Relaxed structures: Fm-3m HoN(100) on F-43m GaAs(100)

5 cells of HoN(100) on 4 of GaAs(100), with [031] along [01-1]; the film is strained by +4.3% and +4.3% in the plane and −1.6% along its normal. The learned potential PET-MAD placed the film on the substrate, for up to three pairs of terminations. DFT then relaxed up to 6 Å on each side of the interface, with the rest of the substrate held and the rest of the film rigid, and the same atoms of each slab alone.

The interface (32 As, 32 Ga, 50 Ho and 50 N atoms), relaxed in r2SCAN+rVV10:
164
Lattice="0 7.9899 0 -7.9899 0 0 0 0 57.6" pbc="T T F"
Ga 0.001 -0.001 6.608
Ga -3.994 3.994 6.608
As -3.998 1.708 6.702
As -0.006 2.286 6.703
As -0.003 5.703 6.702
As -4.001 6.281 6.703
Ga -5.996 1.995 8.21
Ga -2.002 1.996 8.209
Ga -5.997 5.991 8.209
Ga -2.001 5.99 8.21
As -5.991 3.991 9.657
As -2 3.992 9.658
As -5.995 7.987 9.658
As -1.996 7.986 9.657
Ga -3.995 0 11.065
Ga 0 0 11.065
Ga -3.995 3.995 11.065
Ga 0 3.995 11.065
As -3.995 1.998 12.478
As 0 1.998 12.478
As -3.995 5.992 12.478
As 0 5.992 12.478
Ga -5.992 1.998 13.89
Ga -1.998 1.998 13.89
Ga -5.992 5.992 13.89
Ga -1.998 5.992 13.89
As -5.992 0 15.302
As -1.998 0 15.302
As -5.992 3.995 15.302
As -1.998 3.995 15.302
Ga -3.995 0 16.715
Ga 0 0 16.715
Ga -3.995 3.995 16.715
Ga 0 3.995 16.715
As -3.995 1.998 18.127
As 0 1.998 18.127
As -3.995 5.992 18.127
As 0 5.992 18.127
Ga -5.992 1.998 19.54
Ga -1.998 1.998 19.54
Ga -5.992 5.992 19.54
Ga -1.998 5.992 19.54
As -5.992 0 20.952
As -1.998 0 20.952
As -5.992 3.995 20.952
As -1.998 3.995 20.952
Ga -7.977 4.034 22.37
Ga -3.997 4.04 22.375
Ga -7.988 7.947 22.375
Ga -4.008 7.954 22.369
As -7.966 1.999 23.691
As -4.015 1.999 23.691
As -7.949 5.987 23.884
As -4.034 6.001 23.883
Ga -1.995 1.997 25.03
Ga -5.99 2.001 25.115
Ga -1.997 5.994 25.262
Ga -5.991 5.998 25.446
As -1.65 0.103 26.577
As -2.34 3.892 26.576
As -5.995 0.202 26.799
As -5.984 3.805 26.795
Ga -3.725 0.854 27.532
Ga -0.26 3.155 27.532
N -3.661 1.27 29.43
Ho -5.98 2.008 29.441
N -0.319 2.74 29.429
Ho -1.103 0.248 29.478
Ho -2.864 3.755 29.48
Ho -7.516 5.31 29.592
N -1.994 5.999 29.646
Ho -4.43 6.683 29.592
N -5.084 4.531 29.704
N -6.885 7.463 29.704
N -1.216 0.442 31.843
Ho -3.542 1.206 31.832
N -5.981 2.004 31.808
Ho -0.426 2.8 31.832
N -2.755 3.565 31.843
Ho -5.219 4.335 31.906
N -7.587 5.129 31.863
Ho -1.982 5.998 31.893
N -4.372 6.867 31.863
Ho -6.737 7.661 31.903
Ho -1.185 0.405 34.247
N -3.582 1.204 34.247
Ho -5.979 2.003 34.247
N -0.386 2.802 34.247
Ho -2.783 3.601 34.247
N -5.18 4.4 34.247
Ho -7.577 5.199 34.247
N -1.984 5.998 34.247
Ho -4.381 6.797 34.247
N -6.778 7.596 34.247
N -1.185 0.405 36.629
Ho -3.582 1.204 36.629
N -5.979 2.003 36.629
Ho -0.386 2.802 36.629
N -2.783 3.601 36.629
Ho -5.18 4.4 36.629
N -7.577 5.199 36.629
Ho -1.984 5.998 36.629
N -4.381 6.797 36.629
Ho -6.778 7.596 36.629
Ho -1.185 0.405 39.011
N -3.582 1.204 39.011
Ho -5.979 2.003 39.011
N -0.386 2.802 39.011
Ho -2.783 3.601 39.011
N -5.18 4.4 39.011
Ho -7.577 5.199 39.011
N -1.984 5.998 39.011
Ho -4.381 6.797 39.011
N -6.778 7.596 39.011
N -1.185 0.405 41.394
Ho -3.582 1.204 41.394
N -5.979 2.003 41.394
Ho -0.386 2.802 41.394
N -2.783 3.601 41.394
Ho -5.18 4.4 41.394
N -7.577 5.199 41.394
Ho -1.984 5.998 41.394
N -4.381 6.797 41.394
Ho -6.778 7.596 41.394
Ho -1.185 0.405 43.776
N -3.582 1.204 43.776
Ho -5.979 2.003 43.776
N -0.386 2.802 43.776
Ho -2.783 3.601 43.776
N -5.18 4.4 43.776
Ho -7.577 5.199 43.776
N -1.984 5.998 43.776
Ho -4.381 6.797 43.776
N -6.778 7.596 43.776
N -1.185 0.405 46.158
Ho -3.582 1.204 46.158
N -5.979 2.003 46.158
Ho -0.386 2.802 46.158
N -2.783 3.601 46.158
Ho -5.18 4.4 46.158
N -7.577 5.199 46.158
Ho -1.984 5.998 46.158
N -4.381 6.797 46.158
Ho -6.778 7.596 46.158
Ho -1.182 0.405 48.583
N -3.588 1.202 48.601
Ho -5.976 2.003 48.583
N -0.392 2.799 48.601
Ho -2.78 3.601 48.583
N -5.186 4.397 48.601
Ho -7.574 5.199 48.583
N -1.99 5.995 48.601
Ho -4.378 6.797 48.583
N -6.784 7.593 48.601
N -1.191 0.4 50.888
Ho -3.583 1.199 50.912
N -5.985 1.998 50.888
Ho -0.387 2.797 50.912
N -2.789 3.596 50.888
Ho -5.181 4.395 50.912
N -7.583 5.194 50.888
Ho -1.985 5.993 50.912
N -4.387 6.792 50.888
Ho -6.779 7.591 50.912

The strained slab of Fm-3m HoN(100) alone (50 Ho and 50 N atoms), relaxed in r2SCAN+rVV10:
100
Lattice="0 7.9899 0 -7.9899 0 0 0 0 34.56" pbc="T T F"
Ho -1.174 0.41 6.641
Ho -5.969 2.005 6.641
Ho -2.774 3.602 6.641
Ho -7.568 5.203 6.641
Ho -4.369 6.798 6.641
N -3.584 1.214 6.669
N -0.389 2.809 6.67
N -5.181 4.409 6.669
N -1.987 6.007 6.669
N -6.782 7.605 6.67
N -1.179 0.411 8.921
Ho -3.575 1.207 8.941
N -5.973 2.009 8.92
Ho -0.379 2.805 8.941
N -2.778 3.606 8.921
Ho -5.172 4.403 8.941
N -7.572 5.205 8.92
Ho -1.977 6.001 8.941
N -4.374 6.802 8.92
Ho -6.771 7.599 8.941
Ho -1.179 0.41 11.325
N -3.576 1.209 11.325
Ho -5.973 2.008 11.325
N -0.38 2.807 11.325
Ho -2.777 3.606 11.325
N -5.174 4.405 11.325
Ho -7.571 5.204 11.325
N -1.978 6.003 11.325
Ho -4.375 6.802 11.325
N -6.772 7.601 11.325
N -1.179 0.41 13.707
Ho -3.576 1.209 13.707
N -5.973 2.008 13.707
Ho -0.38 2.807 13.707
N -2.777 3.606 13.707
Ho -5.174 4.405 13.707
N -7.571 5.204 13.707
Ho -1.978 6.003 13.707
N -4.375 6.802 13.707
Ho -6.772 7.601 13.707
Ho -1.179 0.41 16.09
N -3.576 1.209 16.09
Ho -5.973 2.008 16.09
N -0.38 2.807 16.09
Ho -2.777 3.606 16.09
N -5.174 4.405 16.09
Ho -7.571 5.204 16.09
N -1.978 6.003 16.09
Ho -4.375 6.802 16.09
N -6.772 7.601 16.09
N -1.179 0.41 18.472
Ho -3.576 1.209 18.472
N -5.973 2.008 18.472
Ho -0.38 2.807 18.472
N -2.777 3.606 18.472
Ho -5.174 4.405 18.472
N -7.571 5.204 18.472
Ho -1.978 6.003 18.472
N -4.375 6.802 18.472
Ho -6.772 7.601 18.472
Ho -1.179 0.41 20.854
N -3.576 1.209 20.854
Ho -5.973 2.008 20.854
N -0.38 2.807 20.854
Ho -2.777 3.606 20.854
N -5.174 4.405 20.854
Ho -7.571 5.204 20.854
N -1.978 6.003 20.854
Ho -4.375 6.802 20.854
N -6.772 7.601 20.854
N -1.179 0.41 23.237
Ho -3.576 1.209 23.237
N -5.973 2.008 23.237
Ho -0.38 2.807 23.237
N -2.777 3.606 23.237
Ho -5.174 4.405 23.237
N -7.571 5.204 23.237
Ho -1.978 6.003 23.237
N -4.375 6.802 23.237
Ho -6.772 7.601 23.237
Ho -1.175 0.409 25.661
N -3.581 1.206 25.679
Ho -5.969 2.007 25.661
N -0.385 2.804 25.679
Ho -2.773 3.605 25.661
N -5.179 4.402 25.679
Ho -7.567 5.203 25.661
N -1.983 6 25.679
Ho -4.371 6.801 25.661
N -6.777 7.598 25.679
N -1.185 0.405 27.967
Ho -3.576 1.204 27.99
N -5.979 2.003 27.967
Ho -0.38 2.802 27.99
N -2.783 3.601 27.967
Ho -5.174 4.4 27.99
N -7.577 5.199 27.967
Ho -1.978 5.998 27.99
N -4.381 6.797 27.967
Ho -6.772 7.596 27.99

The interface (32 As, 32 Ga, 50 Ho and 50 N atoms), relaxed in r2SCAN+rVV10:
164
Lattice="0 7.9899 0 -7.9899 0 0 0 0 60.48" pbc="T T F"
As -3.993 1.977 6.974
As -7.988 5.972 6.974
Ga -5.493 1.994 8.759
Ga -2.501 1.994 8.766
Ga -6.496 5.989 8.766
Ga -1.498 5.989 8.759
As -5.992 3.991 10.087
As -1.999 3.994 10.085
As -5.993 7.989 10.085
As -1.997 7.986 10.087
Ga 0 0.022 11.519
Ga -3.995 4.017 11.519
Ga -0.001 3.974 11.518
Ga -3.996 7.969 11.518
As -3.995 1.998 12.933
As 0 1.998 12.933
As -3.995 5.992 12.933
As 0 5.992 12.933
Ga -5.992 1.998 14.346
Ga -1.998 1.998 14.346
Ga -5.992 5.992 14.346
Ga -1.998 5.992 14.346
As -5.992 0 15.758
As -1.998 0 15.758
As -5.992 3.995 15.758
As -1.998 3.995 15.758
Ga -3.995 0 17.171
Ga 0 0 17.171
Ga -3.995 3.995 17.171
Ga 0 3.995 17.171
As -3.995 1.998 18.583
As 0 1.998 18.583
As -3.995 5.992 18.583
As 0 5.992 18.583
Ga -5.992 1.998 19.995
Ga -1.998 1.998 19.995
Ga -5.992 5.992 19.995
Ga -1.998 5.992 19.995
As -5.992 0 21.408
As -1.998 0 21.408
As -5.992 3.995 21.408
As -1.998 3.995 21.408
Ga -3.995 0 22.82
Ga 0 0 22.82
Ga -3.995 3.995 22.82
Ga 0 3.995 22.82
As -0.007 2.022 24.219
As -4.024 5.99 24.24
As -0.015 5.986 24.215
As -4.019 2.013 24.278
Ga -2.008 6.009 25.631
Ga -6.051 2.041 25.691
Ga -1.978 2.061 25.654
Ga -6.036 6.031 25.661
As -1.91 0.054 27.011
As -6.132 0.052 27.104
As -6.065 4.018 27.183
As -2.041 4.01 27.173
Ga -4.058 5.092 28.096
Ga -3.994 7.624 28.141
Ga -0.067 4.992 28.227
Ga -0.076 7.462 28.619
As -0.625 1.174 30.269
As -3.739 6.711 30.323
Ho -6.109 0.091 31.989
Ho -2.991 1.736 32.047
Ho -1.322 6.337 32.007
N -0.462 0.73 32.139
N -5.25 2.437 32.11
Ho -7.79 3.331 32.063
N -2.072 3.998 32.149
Ho -4.683 4.683 32.058
N -6.995 5.519 32.111
N -3.745 7.39 32.146
N -6.148 0.041 34.336
Ho -0.567 0.842 34.377
N -2.935 1.637 34.365
Ho -5.395 2.41 34.405
N -7.738 3.202 34.377
Ho -2.177 4.043 34.399
N -4.572 4.848 34.359
Ho -6.947 5.664 34.39
N -1.373 6.426 34.353
Ho -3.741 7.228 34.381
Ho -6.155 0.038 36.759
N -0.562 0.837 36.759
Ho -2.959 1.636 36.759
N -5.356 2.435 36.759
Ho -7.753 3.234 36.759
N -2.16 4.033 36.759
Ho -4.557 4.832 36.759
N -6.954 5.631 36.759
Ho -1.361 6.43 36.759
N -3.758 7.229 36.759
N -6.155 0.038 39.141
Ho -0.562 0.837 39.141
N -2.959 1.636 39.141
Ho -5.356 2.435 39.141
N -7.753 3.234 39.141
Ho -2.16 4.033 39.141
N -4.557 4.832 39.141
Ho -6.954 5.631 39.141
N -1.361 6.43 39.141
Ho -3.758 7.229 39.141
Ho -6.155 0.038 41.524
N -0.562 0.837 41.524
Ho -2.959 1.636 41.524
N -5.356 2.435 41.524
Ho -7.753 3.234 41.524
N -2.16 4.033 41.524
Ho -4.557 4.832 41.524
N -6.954 5.631 41.524
Ho -1.361 6.43 41.524
N -3.758 7.229 41.524
N -6.155 0.038 43.906
Ho -0.562 0.837 43.906
N -2.959 1.636 43.906
Ho -5.356 2.435 43.906
N -7.753 3.234 43.906
Ho -2.16 4.033 43.906
N -4.557 4.832 43.906
Ho -6.954 5.631 43.906
N -1.361 6.43 43.906
Ho -3.758 7.229 43.906
Ho -6.155 0.038 46.288
N -0.562 0.837 46.288
Ho -2.959 1.636 46.288
N -5.356 2.435 46.288
Ho -7.753 3.234 46.288
N -2.16 4.033 46.288
Ho -4.557 4.832 46.288
N -6.954 5.631 46.288
Ho -1.361 6.43 46.288
N -3.758 7.229 46.288
N -6.155 0.038 48.671
Ho -0.562 0.837 48.671
N -2.959 1.636 48.671
Ho -5.356 2.435 48.671
N -7.753 3.234 48.671
Ho -2.16 4.033 48.671
N -4.557 4.832 48.671
Ho -6.954 5.631 48.671
N -1.361 6.43 48.671
Ho -3.758 7.229 48.671
Ho -6.152 0.038 51.095
N -0.568 0.834 51.113
Ho -2.956 1.636 51.095
N -5.362 2.432 51.113
Ho -7.75 3.234 51.095
N -2.166 4.03 51.113
Ho -4.554 4.832 51.095
N -6.96 5.628 51.113
Ho -1.358 6.429 51.095
N -3.764 7.226 51.113
N -6.161 0.033 53.401
Ho -0.563 0.832 53.424
N -2.965 1.631 53.401
Ho -5.357 2.43 53.424
N -7.759 3.229 53.401
Ho -2.161 4.028 53.424
N -4.563 4.827 53.401
Ho -6.955 5.626 53.424
N -1.367 6.425 53.401
Ho -3.759 7.224 53.424
